Relaxed structures: P-3m1 ZrS2(0001) on P3121 AlAsO4(0001)

7 cells of ZrS2(0001) on 4 of AlAsO4(0001), with [1-540] along [11-20]; the film is strained by +1.9% and +1.9% in the plane and −1.0% along its normal. The learned potential PET-MAD placed the film on the substrate, for up to three pairs of terminations. DFT then relaxed up to 6 Å on each side of the interface, with the rest of the substrate held and the rest of the film rigid, and the same atoms of each slab alone.

The interface (20 Al, 20 As, 80 O, 56 S and 28 Zr atoms), relaxed in r2SCAN+rVV10:
204
Lattice="9.917 0 0 -4.9585 8.5884 0 0 0 53.76" pbc="T T F"
O 3.494 8.471 6.649
O 1.293 5.022 6.929
O -2.058 8.518 6.922
O -1.445 3.901 7.046
Al 4.256 1.014 7.128
O 5.782 4.18 7.091
O 5.675 0.034 7.361
Al -2.66 5.194 7.431
As 7.442 0.261 7.828
As 0.023 4.566 7.793
O 3.868 2.511 8.006
O -3.512 6.684 8.136
As 4.735 3.927 8.419
As -2.834 8.201 8.444
O -1.172 5.628 8.62
O 7.306 1.677 8.692
O 1.161 0.906 8.832
O 3.72 5.197 8.782
O 0.611 3.686 9.151
O 2.937 7.861 9.216
O -1.623 8.152 9.59
O 5.757 3.74 9.7
Al 1.283 2.336 9.995
Al 3.776 6.564 9.99
Al 6.499 2.178 10.123
Al -1.051 6.541 10.121
O 5.448 6.797 10.644
O 2.931 2.506 10.655
O 0.546 6.844 10.662
O 7.91 2.769 10.876
O 5.39 1.583 11.389
O 0.441 1.688 11.398
O 2.933 5.977 11.424
O -2.026 5.998 11.465
As -1.114 1.929 11.985
As 3.845 1.929 11.985
As -3.593 6.223 11.985
As 1.366 6.223 11.985
O 3.237 0.441 12.477
O 8.195 0.441 12.477
O 0.758 4.735 12.477
O 5.716 4.735 12.477
O -1.241 2.978 13.298
O 3.717 2.978 13.298
O -3.72 7.272 13.298
O 1.238 7.272 13.298
Al 2.241 0 13.852
Al 7.199 0 13.852
Al -0.239 4.294 13.852
Al 4.72 4.294 13.852
O 1.238 1.317 14.406
O 6.197 1.317 14.406
O -1.241 5.611 14.406
O 3.717 5.611 14.406
O 0.758 3.853 15.227
O 5.716 3.853 15.227
O -1.722 8.147 15.227
O 3.237 8.147 15.227
As 1.366 2.365 15.72
As 6.324 2.365 15.72
As -1.114 6.66 15.72
As 3.845 6.66 15.72
O 2.958 2.583 16.213
O 7.917 2.583 16.213
O 0.479 6.877 16.213
O 5.437 6.877 16.213
O 0.521 1.73 17.034
O 5.48 1.73 17.034
O -1.958 6.025 17.034
O 3 6.025 17.034
Al -1.12 1.94 17.588
Al 3.838 1.94 17.588
Al -3.6 6.235 17.588
Al 1.359 6.235 17.588
O 3.199 0.414 18.142
O 8.158 0.414 18.142
O 0.72 4.708 18.142
O 5.679 4.708 18.142
O -1.236 3.024 18.963
O 3.722 3.024 18.963
O -3.716 7.318 18.963
O 1.243 7.318 18.963
As -0.318 4.33 19.371
As 4.855 4.143 19.501
As 2.284 8.548 19.504
As -2.713 8.583 19.461
O 1.327 1.318 19.895
O -1.269 5.608 19.855
O 3.935 5.378 20.158
O 6.304 1.076 20.328
O 0.643 3.888 20.635
O 3.433 8.086 20.639
O 5.894 3.604 20.703
O -1.779 8.07 20.777
Al 1.474 2.501 21.253
Al -1.143 6.535 21.341
Al 4.024 6.632 21.34
O 3.161 2.272 21.694
Al 6.208 2.193 21.766
O 0.486 6.579 22.043
O 5.604 6.935 22.119
O 0.587 1.394 22.403
O 7.815 2.173 22.592
O -1.985 5.628 22.579
O 3.051 6.213 22.728
O 1.503 3.918 22.768
As 1.512 5.628 22.966
O 5.182 1.46 23.067
As 3.517 1.648 23.221
As 6.374 5.633 23.211
O 5.68 4.171 23.322
As -0.757 1.726 23.447
Al -3.947 8.244 23.45
O 2.731 0.173 23.522
O 9.304 0.188 24.14
O 2.943 2.613 24.508
O -3.654 6.746 24.482
O -0.222 2.871 24.555
Al 1.432 3.597 24.585
O 1.262 5.433 24.637
S 4.352 1.111 27.002
S 7.89 2.349 27.013
S 1.528 3.56 27.021
S 5.035 4.771 26.956
S -1.266 5.998 26.953
S 2.26 7.265 26.995
S -4.13 8.545 26.996
Zr -3.425 6.433 28.242
Zr 8.605 0.32 28.402
Zr 5.76 2.742 28.387
Zr -0.651 3.994 28.448
Zr 2.987 5.261 28.423
Zr 0.135 7.652 28.366
Zr 2.265 1.473 28.475
S 6.48 0.706 29.811
S 0.116 1.956 29.824
S 3.645 3.179 29.816
S 7.159 4.428 29.779
S 0.83 5.609 29.801
S 4.412 6.854 29.778
S -2.011 8.012 29.783
S 4.367 1.121 32.784
S 7.909 2.348 32.784
S 1.534 3.575 32.784
S 5.076 4.802 32.784
S -1.3 6.029 32.784
S 2.242 7.255 32.784
S -4.133 8.482 32.784
Zr 8.619 0.304 34.195
Zr 2.244 1.531 34.195
Zr 5.785 2.758 34.195
Zr -0.59 3.985 34.195
Zr 2.952 5.211 34.195
Zr -3.423 6.438 34.195
Zr 0.118 7.665 34.195
S 6.492 0.714 35.605
S 0.117 1.941 35.605
S 3.659 3.168 35.605
S 7.2 4.394 35.605
S 0.825 5.621 35.605
S 4.367 6.848 35.605
S -2.008 8.075 35.605
S 4.367 1.121 38.584
S 7.909 2.348 38.584
S 1.534 3.575 38.584
S 5.076 4.802 38.584
S -1.3 6.029 38.584
S 2.242 7.255 38.584
S -4.133 8.482 38.584
Zr 8.619 0.304 39.995
Zr 2.244 1.531 39.995
Zr 5.785 2.758 39.995
Zr -0.59 3.985 39.995
Zr 2.952 5.211 39.995
Zr -3.423 6.438 39.995
Zr 0.118 7.665 39.995
S 6.492 0.714 41.405
S 0.117 1.941 41.405
S 3.659 3.168 41.405
S 7.2 4.394 41.405
S 0.825 5.621 41.405
S 4.367 6.848 41.405
S -2.008 8.075 41.405
S 4.367 1.117 44.334
S 7.909 2.344 44.334
S 1.534 3.571 44.334
S 5.076 4.798 44.334
S -1.3 6.025 44.334
S 2.242 7.252 44.334
S -4.133 8.479 44.334
Zr 8.618 0.292 45.742
Zr 2.243 1.519 45.742
Zr 5.784 2.746 45.742
Zr -0.591 3.973 45.742
Zr 2.951 5.2 45.742
Zr -3.424 6.427 45.742
Zr 0.118 7.654 45.742
S 6.497 0.71 47.149
S 0.122 1.937 47.149
S 3.663 3.164 47.149
S 7.205 4.391 47.149
S 0.83 5.618 47.149
S 4.372 6.845 47.149
S -2.003 8.072 47.149

The strained slab of P-3m1 ZrS2(0001) alone (56 S and 28 Zr atoms), relaxed in r2SCAN+rVV10:
84
Lattice="9.917 0 0 -4.9585 8.5884 0 0 0 33.6" pbc="T T F"
S 4.379 1.125 6.747
S 7.921 2.352 6.747
S 1.545 3.579 6.747
S 5.087 4.806 6.747
S -1.288 6.033 6.747
S 2.254 7.26 6.747
S -4.122 8.487 6.747
Zr 8.632 0.305 8.153
Zr 2.257 1.532 8.153
Zr 5.799 2.759 8.153
Zr -0.577 3.986 8.153
Zr 2.965 5.213 8.153
Zr -3.41 6.44 8.153
Zr 0.132 7.667 8.153
S 6.507 0.717 9.558
S 0.132 1.944 9.558
S 3.673 3.17 9.558
S 7.215 4.397 9.558
S 0.84 5.624 9.558
S 4.382 6.851 9.558
S -1.994 8.078 9.558
S 4.379 1.118 12.489
S 7.921 2.345 12.489
S 1.545 3.572 12.489
S 5.087 4.799 12.489
S -1.288 6.026 12.489
S 2.254 7.253 12.489
S -4.122 8.479 12.489
Zr 8.63 0.301 13.899
Zr 2.255 1.528 13.899
Zr 5.797 2.755 13.899
Zr -0.578 3.982 13.899
Zr 2.963 5.208 13.899
Zr -3.412 6.435 13.899
Zr 0.13 7.662 13.899
S 6.504 0.711 15.309
S 0.128 1.938 15.309
S 3.67 3.164 15.309
S 7.212 4.391 15.309
S 0.837 5.618 15.309
S 4.378 6.845 15.309
S -1.997 8.072 15.309
S 4.379 1.118 18.289
S 7.921 2.345 18.289
S 1.545 3.572 18.289
S 5.087 4.799 18.289
S -1.288 6.026 18.289
S 2.254 7.253 18.289
S -4.122 8.479 18.289
Zr 8.63 0.301 19.7
Zr 2.255 1.528 19.7
Zr 5.797 2.755 19.7
Zr -0.578 3.982 19.7
Zr 2.963 5.208 19.7
Zr -3.412 6.435 19.7
Zr 0.13 7.662 19.7
S 6.504 0.711 21.11
S 0.128 1.938 21.11
S 3.67 3.164 21.11
S 7.212 4.391 21.11
S 0.837 5.618 21.11
S 4.378 6.845 21.11
S -1.997 8.072 21.11
S 4.379 1.114 24.038
S 7.921 2.341 24.038
S 1.545 3.568 24.038
S 5.087 4.795 24.038
S -1.288 6.022 24.038
S 2.254 7.249 24.038
S -4.122 8.476 24.038
Zr 8.629 0.289 25.446
Zr 2.254 1.516 25.446
Zr 5.796 2.743 25.446
Zr -0.579 3.97 25.446
Zr 2.962 5.197 25.446
Zr -3.413 6.424 25.446
Zr 0.129 7.651 25.446
S 6.508 0.707 26.853
S 0.133 1.934 26.853
S 3.675 3.161 26.853
S 7.217 4.388 26.853
S 0.842 5.615 26.853
S 4.383 6.842 26.853
S -1.992 8.069 26.853
